Relaxed structures from a DFT study of CH3CH2C adsorbed on Ni/Si-terminated NiSi(111)

They can include metastable forms and reference structures, such as a clean host or a free molecule. Learned potentials proposed many of the starting structures, and made any amorphous part.

A slab (C3H5Ni42Si48), relaxed in rev-vdW-DF2 with the first 51 atoms held:
98
Lattice="12.2077 0 0 -3.6401 9.4845 0 0 0 25" pbc="T T F"
Si 10.925 0.632 6
Si 5.643 3.794 6
Si 0.36 6.955 6
Ni 10.224 2.833 6.214
Ni 4.942 5.995 6.214
Ni -0.341 9.156 6.214
Si 5.426 0.475 6.349
Si 0.144 3.637 6.349
Si 7.069 6.798 6.349
Si 1.746 1.488 6.425
Si 8.671 4.65 6.425
Si 3.389 7.811 6.425
Ni 3.874 2.291 6.56
Ni -1.409 5.453 6.56
Ni 5.516 8.614 6.56
Si 8.455 1.331 6.774
Si 3.172 4.492 6.774
Si -2.11 7.654 6.774
Ni 6.365 2.25 7.511
Ni 1.083 5.412 7.511
Ni 8.008 8.573 7.511
Ni -0.119 1.743 7.78
Ni 6.806 4.905 7.78
Ni 1.523 8.066 7.78
Si 9.998 2.662 8.517
Si 4.716 5.824 8.517
Si -0.567 8.985 8.517
Ni 2.372 1.702 8.731
Ni 9.297 4.863 8.731
Ni 4.015 8.025 8.731
Si 6.102 0.357 8.942
Si 4.499 2.505 8.866
Si 0.82 3.518 8.942
Si -0.783 5.667 8.866
Si 7.745 6.68 8.942
Si 6.142 8.828 8.866
Ni 8.229 1.16 9.077
Ni 2.947 4.321 9.077
Ni -2.336 7.483 9.077
Si 0.603 0.2 9.291
Si 7.528 3.361 9.291
Si 2.246 6.522 9.291
Ni 10.721 1.119 10.028
Ni 5.438 4.28 10.028
Ni 0.156 7.441 10.028
Ni 4.236 0.612 10.296
Ni -1.046 3.773 10.296
Ni 5.879 6.934 10.296
Si 2.147 1.531 11.033
Si 9.072 4.692 11.033
Si 3.789 7.854 11.033
Ni 6.743 0.543 11.216
Ni 8.359 6.883 11.219
Ni 1.427 3.73 11.3
Si 8.875 1.353 11.418
Si 5.223 2.359 11.449
Si 3.569 4.507 11.411
Si -1.711 7.645 11.417
Si -0.112 5.532 11.497
Si 6.81 8.693 11.503
Ni 0.384 0.007 11.582
Ni 7.321 3.171 11.577
Ni 2.026 6.339 11.572
Si -0.34 2.212 11.795
Si 6.614 5.395 11.801
Si 1.326 8.553 11.79
Ni -0.8 9.434 12.522
Ni 9.768 3.159 12.551
Ni 4.47 6.306 12.575
Ni 3.323 2.526 12.726
Ni -2.002 5.774 12.89
Ni 4.931 8.981 12.867
Si 6.536 0.335 13.625
Si 8.164 6.614 13.63
Ni 5.695 2.552 13.718
Si 1.383 3.448 13.713
Ni 0.493 5.704 13.71
Ni 7.351 8.869 13.742
Si 7.835 3.242 13.946
Si 2.605 6.586 13.898
Si 0.929 0.022 13.952
Ni -0.446 1.896 14.014
Si 4.171 4.341 13.951
Ni 6.372 5.054 13.996
Si -1.078 7.575 14.034
Ni 1.094 8.255 13.989
Si 9.52 1.291 14.053
Si 4.158 0.956 14.236
Si -1.071 4.077 14.202
Si 5.803 7.263 14.265
C 2.42 4.791 14.767
C 2.283 4.691 16.292
H 2.507 3.653 16.604
H 1.23 4.868 16.571
H 4.248 5.484 16.825
H 2.949 6.703 16.816
C 3.186 5.655 17.064
H 3.057 5.526 18.148

A slab (C3H5Ni42Si48), relaxed in rev-vdW-DF2 with the first 51 atoms held:
98
Lattice="12.2077 0 0 -3.6401 9.4845 0 0 0 25" pbc="T T F"
Si 10.925 0.632 6
Si 5.643 3.794 6
Si 0.36 6.955 6
Ni 10.224 2.833 6.214
Ni 4.942 5.995 6.214
Ni -0.341 9.156 6.214
Si 5.426 0.475 6.349
Si 0.144 3.637 6.349
Si 7.069 6.798 6.349
Si 1.746 1.488 6.425
Si 8.671 4.65 6.425
Si 3.389 7.811 6.425
Ni 3.874 2.291 6.56
Ni -1.409 5.453 6.56
Ni 5.516 8.614 6.56
Si 8.455 1.331 6.774
Si 3.172 4.492 6.774
Si -2.11 7.654 6.774
Ni 6.365 2.25 7.511
Ni 1.083 5.412 7.511
Ni 8.008 8.573 7.511
Ni -0.119 1.743 7.78
Ni 6.806 4.905 7.78
Ni 1.523 8.066 7.78
Si 9.998 2.662 8.517
Si 4.716 5.824 8.517
Si -0.567 8.985 8.517
Ni 2.372 1.702 8.731
Ni 9.297 4.863 8.731
Ni 4.015 8.025 8.731
Si 6.102 0.357 8.942
Si 4.499 2.505 8.866
Si 0.82 3.518 8.942
Si -0.783 5.667 8.866
Si 7.745 6.68 8.942
Si 6.142 8.828 8.866
Ni 8.229 1.16 9.077
Ni 2.947 4.321 9.077
Ni -2.336 7.483 9.077
Si 0.603 0.2 9.291
Si 7.528 3.361 9.291
Si 2.246 6.522 9.291
Ni 10.721 1.119 10.028
Ni 5.438 4.28 10.028
Ni 0.156 7.441 10.028
Ni 4.236 0.612 10.296
Ni -1.046 3.773 10.296
Ni 5.879 6.934 10.296
Si 2.147 1.531 11.033
Si 9.072 4.692 11.033
Si 3.789 7.854 11.033
Ni 1.433 3.72 11.221
Ni 8.386 6.866 11.216
Ni 6.707 0.568 11.309
Si 8.852 1.342 11.413
Si 3.571 4.481 11.418
Si -1.69 7.675 11.418
Si 6.864 8.683 11.445
Si 5.169 2.371 11.496
Si -0.115 5.531 11.503
Ni 0.396 0.007 11.575
Ni 7.31 3.175 11.567
Ni 2.026 6.327 11.582
Si -0.312 2.231 11.804
Si 6.609 5.39 11.789
Si 1.303 8.533 11.796
Ni 4.482 6.271 12.521
Ni 9.757 3.142 12.568
Ni -0.796 9.481 12.55
Ni 4.965 8.851 12.726
Ni 3.283 2.611 12.895
Ni -1.993 5.817 12.865
Si 1.236 3.45 13.633
Si 8.185 6.658 13.625
Si 6.674 0.273 13.736
Ni 5.785 2.53 13.709
Ni 0.423 5.701 13.744
Ni 7.341 8.874 13.711
Si 0.911 0.084 13.944
Si 7.892 3.427 13.882
Si 9.449 1.179 13.962
Ni -0.559 1.892 14.001
Si 4.208 4.41 14.034
Ni 6.379 5.09 13.989
Si 2.569 6.34 13.952
Ni 1.194 8.213 14.014
Si -1.047 7.613 14.053
Si 4.215 0.908 14.201
Si 5.807 7.274 14.222
Si -1.132 4.098 14.27
C 7.695 1.643 14.771
C 7.566 1.648 16.303
H 6.55 1.983 16.573
H 3.498 9.011 16.597
H 8.254 2.406 16.722
H 5.226 9.427 16.722
C 7.847 0.292 16.952
H 7.755 0.359 18.046

A slab (C3H5Ni42Si48), relaxed in rev-vdW-DF2 with the first 51 atoms held:
98
Lattice="12.2077 0 0 -3.6401 9.4845 0 0 0 25" pbc="T T F"
Si 10.925 0.632 6
Si 5.643 3.794 6
Si 0.36 6.955 6
Ni 10.224 2.833 6.214
Ni 4.942 5.995 6.214
Ni -0.341 9.156 6.214
Si 5.426 0.475 6.349
Si 0.144 3.637 6.349
Si 7.069 6.798 6.349
Si 1.746 1.488 6.425
Si 8.671 4.65 6.425
Si 3.389 7.811 6.425
Ni 3.874 2.291 6.56
Ni -1.409 5.453 6.56
Ni 5.516 8.614 6.56
Si 8.455 1.331 6.774
Si 3.172 4.492 6.774
Si -2.11 7.654 6.774
Ni 6.365 2.25 7.511
Ni 1.083 5.412 7.511
Ni 8.008 8.573 7.511
Ni -0.119 1.743 7.78
Ni 6.806 4.905 7.78
Ni 1.523 8.066 7.78
Si 9.998 2.662 8.517
Si 4.716 5.824 8.517
Si -0.567 8.985 8.517
Ni 2.372 1.702 8.731
Ni 9.297 4.863 8.731
Ni 4.015 8.025 8.731
Si 6.102 0.357 8.942
Si 4.499 2.505 8.866
Si 0.82 3.518 8.942
Si -0.783 5.667 8.866
Si 7.745 6.68 8.942
Si 6.142 8.828 8.866
Ni 8.229 1.16 9.077
Ni 2.947 4.321 9.077
Ni -2.336 7.483 9.077
Si 0.603 0.2 9.291
Si 7.528 3.361 9.291
Si 2.246 6.522 9.291
Ni 10.721 1.119 10.028
Ni 5.438 4.28 10.028
Ni 0.156 7.441 10.028
Ni 4.236 0.612 10.296
Ni -1.046 3.773 10.296
Ni 5.879 6.934 10.296
Si 2.147 1.531 11.033
Si 9.072 4.692 11.033
Si 3.789 7.854 11.033
Ni 6.743 0.542 11.215
Ni 8.36 6.882 11.22
Ni 1.423 3.731 11.317
Si 8.874 1.348 11.417
Si 5.222 2.358 11.447
Si 3.567 4.505 11.406
Si -1.711 7.645 11.417
Si -0.112 5.536 11.494
Si 6.81 8.691 11.504
Ni 0.384 0.005 11.582
Ni 7.32 3.169 11.575
Ni 2.029 6.34 11.577
Si -0.339 2.209 11.795
Si 6.615 5.394 11.8
Si 1.326 8.553 11.789
Ni 9.766 3.153 12.542
Ni -0.799 9.432 12.52
Ni 4.476 6.305 12.566
Ni 3.323 2.521 12.727
Ni -2.002 5.773 12.89
Ni 4.933 8.978 12.865
Si 6.54 0.331 13.626
Si 8.161 6.612 13.632
Ni 5.699 2.545 13.715
Ni 0.502 5.693 13.706
Ni 7.349 8.862 13.745
Si 1.398 3.444 13.75
Si 7.838 3.236 13.944
Si 4.182 4.337 13.93
Si 2.616 6.58 13.905
Si 0.928 0.01 13.953
Ni -0.443 1.885 14.016
Ni 6.376 5.05 13.995
Si -1.074 7.572 14.029
Ni 1.099 8.248 13.987
Si 9.522 1.287 14.056
Si 4.161 0.95 14.234
Si -1.064 4.065 14.171
Si 5.794 7.256 14.271
C 2.456 4.795 14.781
C 2.467 4.716 16.318
H 2.715 3.679 16.614
H 0.339 4.474 16.739
H 3.298 5.341 16.692
H 0.89 6.167 16.73
C 1.172 5.14 17.01
H 1.293 5.104 18.103

A slab (C3H5Ni42Si48), relaxed in rev-vdW-DF2 with the first 51 atoms held:
98
Lattice="12.2077 0 0 -3.6401 9.4845 0 0 0 25" pbc="T T F"
Si 10.925 0.632 6
Si 5.643 3.794 6
Si 0.36 6.955 6
Ni 10.224 2.833 6.214
Ni 4.942 5.995 6.214
Ni -0.341 9.156 6.214
Si 5.426 0.475 6.349
Si 0.144 3.637 6.349
Si 7.069 6.798 6.349
Si 1.746 1.488 6.425
Si 8.671 4.65 6.425
Si 3.389 7.811 6.425
Ni 3.874 2.291 6.56
Ni -1.409 5.453 6.56
Ni 5.516 8.614 6.56
Si 8.455 1.331 6.774
Si 3.172 4.492 6.774
Si -2.11 7.654 6.774
Ni 6.365 2.25 7.511
Ni 1.083 5.412 7.511
Ni 8.008 8.573 7.511
Ni -0.119 1.743 7.78
Ni 6.806 4.905 7.78
Ni 1.523 8.066 7.78
Si 9.998 2.662 8.517
Si 4.716 5.824 8.517
Si -0.567 8.985 8.517
Ni 2.372 1.702 8.731
Ni 9.297 4.863 8.731
Ni 4.015 8.025 8.731
Si 6.102 0.357 8.942
Si 4.499 2.505 8.866
Si 0.82 3.518 8.942
Si -0.783 5.667 8.866
Si 7.745 6.68 8.942
Si 6.142 8.828 8.866
Ni 8.229 1.16 9.077
Ni 2.947 4.321 9.077
Ni -2.336 7.483 9.077
Si 0.603 0.2 9.291
Si 7.528 3.361 9.291
Si 2.246 6.522 9.291
Ni 10.721 1.119 10.028
Ni 5.438 4.28 10.028
Ni 0.156 7.441 10.028
Ni 4.236 0.612 10.296
Ni -1.046 3.773 10.296
Ni 5.879 6.934 10.296
Si 2.147 1.531 11.033
Si 9.072 4.692 11.033
Si 3.789 7.854 11.033
Ni 6.73 0.554 11.215
Ni 8.366 6.891 11.227
Ni 1.424 3.694 11.273
Si 8.862 1.335 11.409
Si 3.57 4.493 11.432
Si -1.712 7.654 11.392
Si 5.171 2.365 11.485
Si -0.122 5.536 11.49
Si 6.834 8.696 11.495
Ni 0.403 0.037 11.607
Ni 7.304 3.158 11.575
Ni 2.029 6.316 11.585
Si -0.372 2.227 11.801
Si 6.616 5.385 11.787
Si 1.359 8.539 11.772
Ni 9.73 3.139 12.543
Ni 4.495 6.299 12.546
Ni -0.743 9.418 12.468
Ni 4.949 8.93 12.846
Ni 3.283 2.558 12.865
Ni -2.008 5.808 12.854
Si 6.587 0.273 13.624
Si 1.211 3.479 13.629
Si 8.187 6.601 13.626
Ni 5.7 2.52 13.724
Ni 0.412 5.664 13.748
Ni 7.412 8.877 13.725
Si 1.017 0.16 13.938
Si 7.831 3.22 13.943
Ni -0.677 1.949 13.996
Si 4.225 4.408 14.018
Ni 6.418 5.035 13.979
Si 2.571 6.298 13.955
Si -1.087 7.607 14.027
Ni 1.157 8.134 13.959
Si 9.409 1.24 14.072
Si 4.265 0.842 14.218
Si 5.865 7.252 14.229
Si -1.212 4.138 14.266
C 1.239 1.896 14.703
C 1.568 2.083 16.176
H 2.669 2.018 16.301
H 1.292 3.106 16.495
H 1.208 0.032 16.836
H -0.191 1.115 17.028
C 0.906 1.059 17.1
H 1.197 1.238 18.145
